Relaxed point defects in LiInTe2 (I-42d)

Each is one defect in a periodic cell, named by the atoms that it adds and removes. Nearby atoms may have rearranged, and its site needn't be the most stable one. Unless it was free, the lattice is the bulk crystal's, which may come from another functional.

One In vacancy (In15Li16Te32, net moment 1 μB), relaxed in r2SCAN+rVV10:
63
Lattice="-12.8886 0 0 -12.8886 -12.8886 0 6.4443 6.4443 12.5912" pbc="T T T"
In -16.02 -9.7 0.125
Li -6.444 -6.444 0.094
In -9.757 -3.189 0.125
Te -11.33 -11.202 1.478
Te -14.447 -1.686 1.478
Te -17.73 -11.342 1.586
Te -20.924 -8.072 1.602
Te -4.854 -4.816 1.602
Te -8.047 -1.546 1.586
Te -14.372 -8.046 1.662
Te -11.405 -4.842 1.662
Li -19.307 -9.695 3.142
Li -6.47 -3.193 3.142
In -9.791 0.02 3.126
In -3.098 -0.02 3.126
Li -12.891 -9.752 3.216
In -9.697 -6.468 3.177
In -16.08 -6.421 3.177
Li -12.886 -3.137 3.216
Te -17.681 -8.116 4.727
Te -8.096 -4.773 4.727
Te -4.811 -1.638 4.692
Te -11.648 -1.233 4.722
Te -1.241 1.233 4.722
Te -8.078 1.638 4.692
Te -11.306 -8.113 4.795
Te -14.472 -4.776 4.795
Li -9.877 -3.051 6.113
Li -3.011 3.051 6.113
Li -22.455 -9.628 6.232
Li -3.322 -3.261 6.232
In -6.444 -6.444 6.266
In -6.444 0 6.258
In -12.889 -6.444 6.401
Te -8.138 -1.63 7.781
Te -4.75 1.63 7.781
Te -14.557 -8.157 7.863
Te -8.091 -8.043 7.889
Te -17.686 -4.846 7.889
Te -11.221 -4.732 7.863
Te -0.993 -0.975 7.944
Te -11.895 0.975 7.944
Li -16.063 -6.469 9.432
Li -9.714 -6.419 9.432
In -6.495 -3.21 9.412
Li -9.721 -0.069 9.403
Li -3.167 0.069 9.403
In -6.394 3.21 9.412
In -12.739 -3.035 9.529
In -0.15 3.035 9.529
Te -14.454 -4.758 10.912
Te -4.821 -1.525 10.902
Te -8.068 1.525 10.902
Te 1.566 4.758 10.912
Te -8.062 -4.879 11.014
Te -4.826 4.879 11.014
Te -11.137 -1.518 11.214
Te -1.751 1.518 11.214
Li -12.889 -6.444 12.503
In -3.223 -3.17 12.519
Li -6.444 0 12.548
In -9.666 3.17 12.519
Li -6.444 -6.444 12.57
